Relaxed surfaces of Cu3N6La2Ba10O6 (Immm)

Miller indices refer to the conventional cell with roughly a = 3.9 Å, b = 11.8 Å, c = 23.5 Å. A slab's termination, or an adsorbate's site, needn't be the most stable one. Unless it was free, the lattice is the bulk crystal's, which may come from another functional.

A (001) slab with Ba12O10 beyond the crystal's formula (32 Ba, 6 Cu, 4 La, 12 N and 22 O atoms), relaxed in PBEsol:
76
Lattice="3.8847 0 0 0 23.601 0 0 0 30.7781" pbc="T T F"
Ba 1.942 9.329 7.976
Ba 1.942 14.272 7.976
O 0 7.728 8.166
O 0 15.873 8.166
Ba 1.942 1.881 8.289
Ba 1.942 5.654 8.255
Ba 1.942 17.947 8.255
Ba 1.942 21.72 8.289
O 0 0 8.448
O 0 3.901 8.364
O 0 19.7 8.364
O 1.942 9.752 10.427
O 1.942 13.849 10.427
Ba 0 11.8 10.697
O 1.942 1.91 10.842
O 1.942 21.691 10.842
Ba 0 7.875 10.871
Ba 0 15.726 10.871
Ba 0 3.859 10.998
O 1.942 5.825 10.953
O 1.942 17.776 10.953
Ba 0 19.742 10.998
Ba 0 0 11.054
N 0 11.8 13.166
La 1.942 5.92 13.419
La 1.942 17.681 13.419
N 0 7.578 13.452
Ba 1.942 9.848 13.453
Ba 1.942 13.753 13.453
N 0 16.023 13.452
Ba 1.942 1.996 13.631
N 0 4.159 13.641
N 0 19.442 13.641
Ba 1.942 21.605 13.631
N 0 0 13.923
Cu 0 11.8 15.064
Cu 0 7.579 15.309
Cu 0 16.022 15.309
Cu 0 4.221 15.469
Cu 0 19.38 15.469
Cu 0 0 15.714
N 0 11.8 16.855
N 0 7.642 17.137
Ba 1.942 9.804 17.147
Ba 1.942 13.797 17.147
N 0 15.959 17.137
Ba 1.942 1.952 17.325
N 0 4.222 17.326
N 0 19.379 17.326
Ba 1.942 21.649 17.325
La 1.942 5.881 17.359
La 1.942 17.72 17.359
N 0 0 17.612
Ba 0 11.8 19.725
O 1.942 5.975 19.825
Ba 0 7.942 19.78
Ba 0 15.659 19.78
O 1.942 17.625 19.825
Ba 0 3.925 19.907
O 1.942 9.89 19.936
O 1.942 13.711 19.936
Ba 0 19.675 19.907
Ba 0 0 20.081
O 1.942 2.048 20.351
O 1.942 21.553 20.351
O 0 11.8 22.33
O 0 7.899 22.414
O 0 15.701 22.414
Ba 1.942 6.147 22.523
Ba 1.942 9.919 22.489
Ba 1.942 13.682 22.489
Ba 1.942 17.454 22.523
O 0 4.073 22.612
O 0 19.528 22.612
Ba 1.942 2.472 22.802
Ba 1.942 21.129 22.802

A (001) slab with Ba10O8 beyond the crystal's formula (30 Ba, 6 Cu, 4 La, 12 N and 20 O atoms), relaxed in PBEsol:
72
Lattice="3.8847 0 0 0 23.601 0 0 0 30.7781" pbc="T T F"
Ba 1.942 1.593 8.144
Ba 1.942 10.208 8.144
O 0 0.042 8.204
O 0 11.759 8.204
Ba 1.942 13.928 8.178
Ba 1.942 21.473 8.178
O 0 15.766 8.282
Ba 1.942 17.701 8.257
O 0 19.635 8.282
O 1.942 2.018 10.585
O 1.942 9.782 10.585
O 1.942 13.768 10.684
O 1.942 21.634 10.684
Ba 0 4.02 10.95
Ba 0 7.78 10.95
Ba 0 11.827 10.948
Ba 0 15.701 10.94
Ba 0 19.701 10.94
Ba 0 23.575 10.948
O 1.942 17.701 10.95
O 1.942 5.9 11.291
La 1.942 17.701 13.423
Ba 1.942 1.976 13.53
N 0 4.144 13.525
La 1.942 5.9 13.548
N 0 7.656 13.525
Ba 1.942 9.825 13.53
N 0 11.822 13.55
N 0 16.006 13.549
N 0 19.395 13.549
N 0 23.58 13.55
Ba 1.942 13.799 13.565
Ba 1.942 21.603 13.565
Cu 0 4.11 15.389
Cu 0 7.691 15.389
Cu 0 11.808 15.389
Cu 0 16.038 15.389
Cu 0 19.363 15.389
Cu 0 23.594 15.389
Ba 1.942 1.976 17.248
La 1.942 5.9 17.23
Ba 1.942 9.825 17.248
N 0 11.822 17.228
Ba 1.942 13.799 17.213
N 0 16.006 17.229
N 0 19.395 17.229
Ba 1.942 21.603 17.213
N 0 23.58 17.228
N 0 4.144 17.253
N 0 7.656 17.253
La 1.942 17.701 17.355
O 1.942 5.9 19.487
Ba 0 4.02 19.828
Ba 0 7.78 19.828
Ba 0 11.827 19.83
Ba 0 15.701 19.838
O 1.942 17.701 19.828
Ba 0 19.701 19.838
Ba 0 23.575 19.83
O 1.942 13.768 20.094
O 1.942 21.634 20.094
O 1.942 2.018 20.193
O 1.942 9.782 20.193
O 0 15.766 22.496
Ba 1.942 17.701 22.521
O 0 19.635 22.496
O 0 0.042 22.574
Ba 1.942 1.593 22.634
Ba 1.942 10.208 22.634
O 0 11.759 22.574
Ba 1.942 13.928 22.6
Ba 1.942 21.473 22.6

A (001) slab with Ba8O6 beyond the crystal's formula (28 Ba, 6 Cu, 4 La, 12 N and 18 O atoms, net moment 0.7 μB), relaxed in PBEsol:
68
Lattice="3.8847 0 0 0 23.601 0 0 0 30.7781" pbc="T T F"
Ba 1.942 9.433 8.073
Ba 1.942 2.066 8.242
O 0 7.826 8.222
Ba 1.942 22.007 8.2
O 0 3.946 8.333
Ba 1.942 5.776 8.294
O 0 23.583 8.325
O 1.942 9.792 10.474
O 1.942 21.65 10.644
O 1.942 1.935 10.743
O 1.942 5.869 10.925
Ba 0 7.962 10.935
Ba 0 11.973 10.893
Ba 0 19.498 10.932
Ba 0 0.005 11.024
Ba 0 3.905 10.995
Ba 0 15.676 10.965
O 1.942 13.869 11.133
O 1.942 17.719 11.263
La 1.942 5.925 13.424
N 0 11.713 13.354
N 0 7.551 13.496
Ba 1.942 9.842 13.524
La 1.942 17.659 13.52
N 0 19.499 13.498
Ba 1.942 21.579 13.48
Ba 1.942 2.012 13.579
N 0 4.165 13.6
Ba 1.942 13.75 13.649
N 0 15.999 13.566
N 0 0.019 13.734
Cu 0 11.73 15.241
Cu 0 7.558 15.349
Cu 0 4.242 15.429
Cu 0 15.942 15.423
Cu 0 19.459 15.355
Cu 0 0.071 15.537
N 0 11.782 17.044
Ba 1.942 21.651 17.129
N 0 7.635 17.178
Ba 1.942 9.789 17.199
N 0 19.403 17.212
Ba 1.942 1.958 17.254
N 0 4.25 17.282
Ba 1.942 13.822 17.298
N 0 15.902 17.28
La 1.942 17.742 17.258
N 0 0.088 17.424
La 1.942 5.875 17.354
O 1.942 17.682 19.515
O 1.942 21.532 19.645
Ba 0 3.838 19.843
Ba 0 7.895 19.783
Ba 0 11.796 19.754
Ba 0 15.904 19.846
Ba 0 19.725 19.814
O 1.942 5.931 19.854
Ba 0 23.428 19.885
O 1.942 9.865 20.035
O 1.942 13.752 20.134
O 1.942 2.008 20.305
O 0 7.854 22.445
Ba 1.942 6.024 22.484
Ba 1.942 9.735 22.536
O 0 11.819 22.453
O 0 3.975 22.556
Ba 1.942 13.394 22.578
Ba 1.942 2.367 22.705

A (001) slab with Ba10Cu3La2N6O4 beyond the crystal's formula (40 Ba, 12 Cu, 8 La, 24 N and 22 O atoms), relaxed in PBEsol:
106
Lattice="3.8847 0 0 0 23.601 0 0 0 36.6549" pbc="T T F"
Ba 0 16.159 7.874
Ba 0 11.362 7.962
Ba 0 19.889 8.017
Ba 0 0.057 8.13
Ba 0 3.864 8.076
Ba 0 7.73 8.057
O 1.942 2.02 8.247
O 1.942 9.726 8.154
O 1.942 17.757 8.18
O 1.942 21.67 8.216
O 1.942 5.852 8.325
N 0 15.985 10.338
N 0 11.817 10.394
La 1.942 17.737 10.519
N 0 19.42 10.523
La 1.942 5.884 10.6
N 0 7.604 10.587
Ba 1.942 13.789 10.6
N 0 0.009 10.718
Ba 1.942 2.009 10.747
N 0 4.181 10.671
Ba 1.942 9.787 10.738
Ba 1.942 21.62 10.732
Cu 0 15.968 12.235
Cu 0 11.849 12.282
Cu 0 7.593 12.45
Cu 0 19.4 12.388
Cu 0 0.009 12.542
Cu 0 4.206 12.516
N 0 15.988 14.049
N 0 11.803 14.088
N 0 19.396 14.215
N 0 7.612 14.278
Ba 1.942 9.813 14.32
Ba 1.942 13.81 14.265
La 1.942 17.695 14.334
Ba 1.942 21.607 14.342
N 0 0.006 14.374
Ba 1.942 1.998 14.37
N 0 4.203 14.354
La 1.942 5.901 14.458
O 1.942 17.642 16.653
O 1.942 5.937 16.811
O 1.942 9.889 16.937
Ba 0 11.815 16.872
O 1.942 13.763 16.874
Ba 0 15.725 16.927
Ba 0 19.671 16.948
Ba 0 23.59 16.942
O 1.942 1.977 17.047
Ba 0 3.913 17.004
Ba 0 7.883 16.978
O 1.942 21.58 16.973
O 0 15.724 19.608
Ba 1.942 1.975 19.728
O 0 7.811 19.718
Ba 1.942 9.818 19.677
Ba 1.942 13.788 19.651
Ba 1.942 17.711 19.713
O 0 19.721 19.682
Ba 1.942 21.63 19.707
O 0 3.938 19.781
Ba 1.942 5.886 19.782
O 0 11.764 19.844
O 0 0.058 20.002
La 0 11.8 22.197
La 0 0.006 22.321
Ba 0 7.888 22.335
N 1.942 13.498 22.3
Ba 0 15.703 22.285
N 1.942 17.695 22.281
Ba 0 19.695 22.313
Ba 0 3.89 22.39
N 1.942 10.088 22.377
N 1.942 21.906 22.439
N 1.942 1.713 22.606
N 1.942 5.898 22.567
Cu 1.942 13.495 24.139
Cu 1.942 17.691 24.113
Cu 1.942 10.108 24.205
Cu 1.942 21.901 24.267
Cu 1.942 1.733 24.42
Cu 1.942 5.852 24.373
Ba 0 7.914 25.917
Ba 0 15.692 25.908
N 1.942 17.691 25.937
Ba 0 19.681 25.922
N 1.942 13.52 25.984
Ba 0 3.911 26.055
N 1.942 10.096 26.068
La 0 11.817 26.055
N 1.942 21.882 26.132
La 0 23.565 26.136
N 1.942 1.716 26.317
N 1.942 5.884 26.261
O 0 11.849 28.33
O 0 15.681 28.408
O 0 19.632 28.439
O 0 7.974 28.501
Ba 1.942 17.644 28.525
O 0 23.545 28.475
Ba 1.942 9.971 28.598
Ba 1.942 13.837 28.579
Ba 1.942 21.413 28.638
Ba 1.942 6.339 28.692
Ba 1.942 1.541 28.781

A (001) slab with Ba10Cu3La2N6O4 beyond the crystal's formula (20 Ba, 6 Cu, 4 La, 12 N and 10 O atoms), relaxed in PBEsol:
52
Lattice="3.8847 0 0 0 11.8005 0 0 0 36.6549" pbc="T T F"
Ba 0 4.276 7.997
Ba 0 11.471 8.05
Ba 0 7.911 8.089
O 1.942 9.808 8.207
O 1.942 5.9 8.279
N 0 0.03 10.484
N 0 4.175 10.457
La 1.942 5.92 10.627
N 0 7.621 10.558
Ba 1.942 1.991 10.721
Ba 1.942 9.821 10.804
Cu 0 0.053 12.377
Cu 0 4.171 12.354
Cu 0 7.602 12.434
N 0 0.009 14.189
N 0 4.193 14.174
Ba 1.942 2.008 14.346
N 0 7.604 14.258
Ba 1.942 9.811 14.348
La 1.942 5.899 14.404
O 1.942 5.883 16.747
Ba 0 0 16.901
O 1.942 1.964 16.983
Ba 0 3.924 16.967
Ba 0 7.877 16.965
O 1.942 9.851 16.966
Ba 1.942 1.976 19.688
O 0 3.936 19.671
O 0 7.849 19.689
Ba 1.942 9.823 19.69
Ba 1.942 5.9 19.754
O 0 0.017 19.908
La 0 0.001 22.251
Ba 0 3.892 22.309
Ba 0 7.89 22.307
N 1.942 10.096 22.396
N 1.942 1.707 22.481
N 1.942 5.891 22.466
Cu 1.942 10.099 24.22
Cu 1.942 1.729 24.301
Cu 1.942 5.847 24.278
Ba 0 3.909 25.934
Ba 0 7.88 25.851
La 0 11.781 26.028
N 1.942 10.08 26.096
N 1.942 1.725 26.198
N 1.942 5.87 26.171
O 0 0.001 28.376
O 0 7.892 28.447
Ba 1.942 6.23 28.605
Ba 1.942 9.79 28.566
Ba 1.942 1.625 28.658

A (001) slab (10 Ba, 3 Cu, 2 La, 6 N and 6 O atoms), relaxed in PBEsol:
27
Lattice="3.8847 0 0 0 11.8005 0 0 0 24.87" pbc="T T F"
Ba 0 0 8.025
Ba 0 3.892 7.984
Ba 0 7.909 7.984
O 1.942 2.016 8.136
O 1.942 9.785 8.136
O 1.942 5.9 8.24
La 1.942 5.9 10.498
N 0 0 10.61
Ba 1.942 1.998 10.632
N 0 4.191 10.593
N 0 7.61 10.593
Ba 1.942 9.802 10.632
Cu 0 0 12.435
Cu 0 4.2 12.435
Cu 0 7.6 12.435
Ba 1.942 1.998 14.238
Ba 1.942 9.802 14.238
N 0 0 14.26
N 0 4.191 14.277
N 0 7.61 14.277
La 1.942 5.9 14.373
O 1.942 5.9 16.63
O 1.942 2.016 16.734
O 1.942 9.785 16.734
Ba 0 0 16.845
Ba 0 3.892 16.886
Ba 0 7.909 16.886

A (001) slab with Ba4O2 beyond the crystal's formula (24 Ba, 6 Cu, 4 La, 12 N and 14 O atoms, net moment 1.5 μB), relaxed in PBEsol:
60
Lattice="3.8847 0 0 0 23.601 0 0 0 30.7781" pbc="T T F"
O 0 0 8.144
Ba 1.942 1.763 8.131
Ba 1.942 21.838 8.131
O 1.942 2.014 10.504
O 1.942 21.587 10.504
Ba 0 0 10.934
Ba 0 4.12 10.907
Ba 0 19.481 10.907
Ba 0 7.961 10.978
Ba 0 11.8 11.043
Ba 0 15.64 10.978
O 1.942 9.809 11.159
O 1.942 13.792 11.159
O 1.942 5.981 11.251
O 1.942 17.62 11.251
N 0 4.141 13.427
N 0 19.46 13.427
N 0 0 13.452
Ba 1.942 2.004 13.504
La 1.942 5.918 13.51
La 1.942 17.683 13.51
Ba 1.942 21.597 13.504
N 0 7.599 13.64
Ba 1.942 9.814 13.647
Ba 1.942 13.787 13.647
N 0 16.002 13.64
N 0 11.8 13.657
Cu 0 0 15.297
Cu 0 4.156 15.3
Cu 0 19.445 15.3
Cu 0 7.644 15.478
Cu 0 11.8 15.481
Cu 0 15.957 15.478
N 0 0 17.121
Ba 1.942 1.986 17.131
N 0 4.201 17.138
N 0 19.4 17.138
Ba 1.942 21.615 17.131
La 1.942 5.883 17.268
Ba 1.942 9.797 17.274
N 0 11.8 17.326
Ba 1.942 13.804 17.274
La 1.942 17.718 17.268
N 0 7.66 17.351
N 0 15.941 17.351
O 1.942 5.819 19.527
O 1.942 17.782 19.527
O 1.942 1.991 19.619
O 1.942 21.61 19.619
Ba 0 0 19.736
Ba 0 3.84 19.801
Ba 0 11.8 19.844
Ba 0 19.761 19.801
Ba 0 7.68 19.871
Ba 0 15.921 19.871
O 1.942 9.787 20.274
O 1.942 13.814 20.274
Ba 1.942 10.038 22.648
O 0 11.8 22.634
Ba 1.942 13.563 22.648

A (001) slab with Ba6O4 beyond the crystal's formula (26 Ba, 6 Cu, 4 La, 12 N and 16 O atoms, net moment 1.5 μB), relaxed in PBEsol:
64
Lattice="3.8847 0 0 0 23.601 0 0 0 30.4539" pbc="T T F"
Ba 0 3.612 7.991
Ba 0 19.989 7.991
O 1.942 1.961 8.108
O 1.942 21.64 8.108
Ba 0 0 8.169
O 0 3.921 10.396
O 0 19.68 10.396
O 0 0 10.741
Ba 1.942 2.051 10.828
Ba 1.942 6.103 10.817
Ba 1.942 9.847 10.786
Ba 1.942 13.754 10.786
Ba 1.942 17.498 10.817
Ba 1.942 21.55 10.828
O 0 7.93 10.986
O 0 15.671 10.986
O 0 11.8 11.052
La 0 0 13.272
La 0 11.8 13.317
N 1.942 1.684 13.386
Ba 0 3.927 13.368
N 1.942 5.823 13.369
N 1.942 10.076 13.373
N 1.942 13.525 13.373
N 1.942 17.778 13.369
Ba 0 19.674 13.368
N 1.942 21.917 13.386
Ba 0 7.922 13.477
Ba 0 15.679 13.477
Cu 1.942 1.655 15.227
Cu 1.942 5.802 15.227
Cu 1.942 10.097 15.227
Cu 1.942 13.504 15.227
Cu 1.942 17.799 15.227
Cu 1.942 21.946 15.227
Ba 0 7.922 16.977
Ba 0 15.679 16.977
N 1.942 1.684 17.068
Ba 0 3.927 17.086
N 1.942 5.823 17.085
N 1.942 10.076 17.081
La 0 11.8 17.137
N 1.942 13.525 17.081
N 1.942 17.778 17.085
Ba 0 19.674 17.086
N 1.942 21.917 17.068
La 0 0 17.182
O 0 11.8 19.401
O 0 7.93 19.468
O 0 15.671 19.468
Ba 1.942 2.051 19.626
Ba 1.942 6.103 19.637
Ba 1.942 17.498 19.637
Ba 1.942 21.55 19.626
O 0 0 19.713
Ba 1.942 9.847 19.668
Ba 1.942 13.754 19.668
O 0 3.921 20.058
O 0 19.68 20.058
Ba 0 0 22.285
O 1.942 1.961 22.346
O 1.942 21.64 22.346
Ba 0 3.612 22.463
Ba 0 19.989 22.463

A (001) slab with Ba14N2O8 beyond the crystal's formula (34 Ba, 6 Cu, 4 La, 14 N and 20 O atoms, net moment 0.9 μB), relaxed in PBEsol:
78
Lattice="3.8847 0 0 0 23.601 0 0 0 35.7303" pbc="T T F"
Ba 1.942 1.729 7.859
Ba 1.942 21.872 7.859
N 0 0 8.08
O 1.942 2.028 10.359
O 1.942 21.573 10.359
Ba 0 7.548 10.626
Ba 0 16.053 10.626
Ba 0 0 10.69
Ba 0 3.904 10.703
O 1.942 5.994 10.747
O 1.942 17.607 10.747
Ba 0 19.697 10.703
O 0 7.925 13.074
O 0 15.676 13.074
O 0 3.893 13.194
O 0 19.708 13.194
Ba 1.942 9.925 13.434
Ba 1.942 13.676 13.434
Ba 1.942 1.962 13.455
Ba 1.942 5.897 13.455
Ba 1.942 17.704 13.455
Ba 1.942 21.639 13.455
O 0 0 13.582
O 0 11.8 13.772
La 0 0 15.965
N 1.942 1.725 16.012
N 1.942 5.906 16.029
Ba 0 7.887 16.018
N 1.942 10.052 16.003
La 0 11.8 16.027
N 1.942 13.549 16.003
Ba 0 15.714 16.018
N 1.942 17.695 16.029
N 1.942 21.876 16.012
Ba 0 3.913 16.057
Ba 0 19.688 16.057
Cu 1.942 1.716 17.865
Cu 1.942 5.917 17.865
Cu 1.942 10.018 17.865
Cu 1.942 13.583 17.865
Cu 1.942 17.684 17.865
Cu 1.942 21.885 17.865
N 1.942 1.725 19.719
Ba 0 3.913 19.673
N 1.942 5.906 19.701
Ba 0 7.887 19.712
N 1.942 10.052 19.727
La 0 11.8 19.703
N 1.942 13.549 19.727
Ba 0 15.714 19.712
N 1.942 17.695 19.701
Ba 0 19.688 19.673
N 1.942 21.876 19.719
La 0 0 19.765
O 0 11.8 21.958
O 0 0 22.148
Ba 1.942 1.962 22.275
Ba 1.942 5.897 22.275
Ba 1.942 9.925 22.296
Ba 1.942 13.676 22.296
Ba 1.942 17.704 22.275
Ba 1.942 21.639 22.275
O 0 3.893 22.536
O 0 19.708 22.536
O 0 7.925 22.656
O 0 15.676 22.656
Ba 0 0 25.041
Ba 0 3.904 25.028
O 1.942 5.994 24.983
O 1.942 17.607 24.983
Ba 0 19.697 25.028
Ba 0 7.548 25.105
Ba 0 16.053 25.105
O 1.942 2.028 25.372
O 1.942 21.573 25.372
N 0 0 27.651
Ba 1.942 1.729 27.872
Ba 1.942 21.872 27.872
